Relaxed structures from a DFT study of a single Ru adatom on Ru(0001) with Pt in a quarter of its top layer

They can include metastable forms and reference structures, such as a clean host or a free molecule. Learned potentials proposed many of the starting structures, and made any amorphous part.

A clean slab (Pt4Ru60), relaxed in r2SCAN+rVV10 with the first 32 atoms held:
64
Lattice="10.7864 0 0 5.3932 9.3413 0 0 0 21.9" pbc="T T F"
Ru 0 0 2
Ru 2.697 0 2
Ru 5.393 0 2
Ru 8.09 0 2
Ru 1.348 2.335 2
Ru 4.045 2.335 2
Ru 6.742 2.335 2
Ru 9.438 2.335 2
Ru 2.697 4.671 2
Ru 5.393 4.671 2
Ru 8.09 4.671 2
Ru 10.786 4.671 2
Ru 4.045 7.006 2
Ru 6.742 7.006 2
Ru 9.438 7.006 2
Ru 12.135 7.006 2
Ru 2.697 1.557 4.127
Ru 5.393 1.557 4.127
Ru 8.09 1.557 4.127
Ru 10.786 1.557 4.127
Ru 4.045 3.892 4.127
Ru 6.742 3.892 4.127
Ru 9.438 3.892 4.127
Ru 12.135 3.892 4.127
Ru 5.393 6.228 4.127
Ru 8.09 6.228 4.127
Ru 10.786 6.228 4.127
Ru 13.483 6.228 4.127
Ru 6.742 8.563 4.127
Ru 9.438 8.563 4.127
Ru 12.135 8.563 4.127
Ru 14.831 8.563 4.127
Ru 0 0 6.239
Ru 2.697 0.013 6.227
Ru 5.393 0 6.239
Ru 8.09 0.013 6.227
Ru 1.359 2.329 6.227
Ru 4.034 2.329 6.227
Ru 6.752 2.329 6.227
Ru 9.427 2.329 6.227
Ru 2.697 4.671 6.239
Ru 5.393 4.683 6.227
Ru 8.09 4.671 6.239
Ru 10.786 4.683 6.227
Ru 4.056 7 6.227
Ru 6.731 7 6.227
Ru 9.449 7 6.227
Ru 12.124 7 6.227
Ru 5.393 1.568 8.305
Ru 10.786 1.568 8.305
Ru 4.054 3.887 8.305
Ru 6.732 3.887 8.305
Ru 9.447 3.887 8.305
Ru 12.125 3.887 8.305
Ru 8.09 6.238 8.305
Ru 13.483 6.238 8.305
Ru 6.751 8.557 8.305
Ru 9.429 8.557 8.305
Ru 12.144 8.557 8.305
Ru 14.822 8.557 8.305
Pt 2.697 1.557 8.43
Pt 8.09 1.557 8.43
Pt 5.393 6.228 8.43
Pt 10.786 6.228 8.43

A clean slab (Pt4Ru60), relaxed in PBEsol with the first 32 atoms held:
64
Lattice="10.7644 0 0 5.3822 9.3222 0 0 0 21.8553" pbc="T T F"
Ru 0 0 1.996
Ru 2.691 0 1.996
Ru 5.382 0 1.996
Ru 8.073 0 1.996
Ru 1.346 2.33 1.996
Ru 4.037 2.33 1.996
Ru 6.728 2.33 1.996
Ru 9.419 2.33 1.996
Ru 2.691 4.661 1.996
Ru 5.382 4.661 1.996
Ru 8.073 4.661 1.996
Ru 10.764 4.661 1.996
Ru 4.037 6.992 1.996
Ru 6.728 6.992 1.996
Ru 9.419 6.992 1.996
Ru 12.11 6.992 1.996
Ru 2.691 1.554 4.118
Ru 5.382 1.554 4.118
Ru 8.073 1.554 4.118
Ru 10.764 1.554 4.118
Ru 4.037 3.884 4.118
Ru 6.728 3.884 4.118
Ru 9.419 3.884 4.118
Ru 12.11 3.884 4.118
Ru 5.382 6.215 4.118
Ru 8.073 6.215 4.118
Ru 10.764 6.215 4.118
Ru 13.456 6.215 4.118
Ru 6.728 8.545 4.118
Ru 9.419 8.545 4.118
Ru 12.11 8.545 4.118
Ru 14.801 8.545 4.118
Ru 0 0 6.225
Ru 2.691 0.009 6.216
Ru 5.382 0 6.225
Ru 8.073 0.009 6.216
Ru 1.353 2.326 6.216
Ru 4.029 2.326 6.216
Ru 6.736 2.326 6.216
Ru 9.411 2.326 6.216
Ru 2.691 4.661 6.225
Ru 5.382 4.67 6.216
Ru 8.073 4.661 6.225
Ru 10.764 4.67 6.216
Ru 4.044 6.987 6.216
Ru 6.72 6.987 6.216
Ru 9.427 6.987 6.216
Ru 12.102 6.987 6.216
Ru 5.382 1.563 8.292
Ru 10.764 1.563 8.292
Ru 4.045 3.879 8.292
Ru 6.719 3.879 8.292
Ru 9.427 3.879 8.292
Ru 12.102 3.879 8.292
Ru 8.073 6.224 8.292
Ru 13.455 6.224 8.292
Ru 6.736 8.54 8.292
Ru 9.411 8.54 8.292
Ru 12.118 8.54 8.292
Ru 14.793 8.54 8.292
Pt 2.691 1.554 8.407
Pt 8.073 1.554 8.407
Pt 5.382 6.215 8.407
Pt 10.764 6.215 8.407

A clean slab (Pt4Ru60), relaxed in RPBE with the first 32 atoms held:
64
Lattice="10.9376 0 0 5.4688 9.4723 0 0 0 22.207" pbc="T T F"
Ru 0 0 2.028
Ru 2.734 0 2.028
Ru 5.469 0 2.028
Ru 8.203 0 2.028
Ru 1.367 2.368 2.028
Ru 4.102 2.368 2.028
Ru 6.836 2.368 2.028
Ru 9.57 2.368 2.028
Ru 2.734 4.736 2.028
Ru 5.469 4.736 2.028
Ru 8.203 4.736 2.028
Ru 10.938 4.736 2.028
Ru 4.102 7.104 2.028
Ru 6.836 7.104 2.028
Ru 9.57 7.104 2.028
Ru 12.305 7.104 2.028
Ru 2.734 1.579 4.184
Ru 5.469 1.579 4.184
Ru 8.203 1.579 4.184
Ru 10.938 1.579 4.184
Ru 4.102 3.947 4.184
Ru 6.836 3.947 4.184
Ru 9.57 3.947 4.184
Ru 12.305 3.947 4.184
Ru 5.469 6.315 4.184
Ru 8.203 6.315 4.184
Ru 10.938 6.315 4.184
Ru 13.672 6.315 4.184
Ru 6.836 8.683 4.184
Ru 9.57 8.683 4.184
Ru 12.305 8.683 4.184
Ru 15.039 8.683 4.184
Ru 0 0 6.325
Ru 2.734 0.012 6.313
Ru 5.469 0 6.325
Ru 8.203 0.012 6.313
Ru 1.378 2.362 6.313
Ru 4.091 2.362 6.313
Ru 6.846 2.362 6.313
Ru 9.56 2.362 6.313
Ru 2.734 4.736 6.325
Ru 5.469 4.748 6.313
Ru 8.203 4.736 6.325
Ru 10.938 4.748 6.313
Ru 4.112 7.098 6.313
Ru 6.826 7.098 6.313
Ru 9.581 7.098 6.313
Ru 12.294 7.098 6.313
Ru 5.469 1.589 8.419
Ru 10.938 1.589 8.419
Ru 4.111 3.941 8.419
Ru 6.827 3.941 8.419
Ru 9.58 3.941 8.419
Ru 12.296 3.941 8.419
Ru 8.203 6.325 8.419
Ru 13.672 6.325 8.419
Ru 6.845 8.678 8.419
Ru 9.561 8.678 8.419
Ru 12.314 8.678 8.419
Ru 15.03 8.678 8.419
Pt 2.734 1.579 8.551
Pt 8.203 1.579 8.551
Pt 5.469 6.315 8.551
Pt 10.938 6.315 8.551
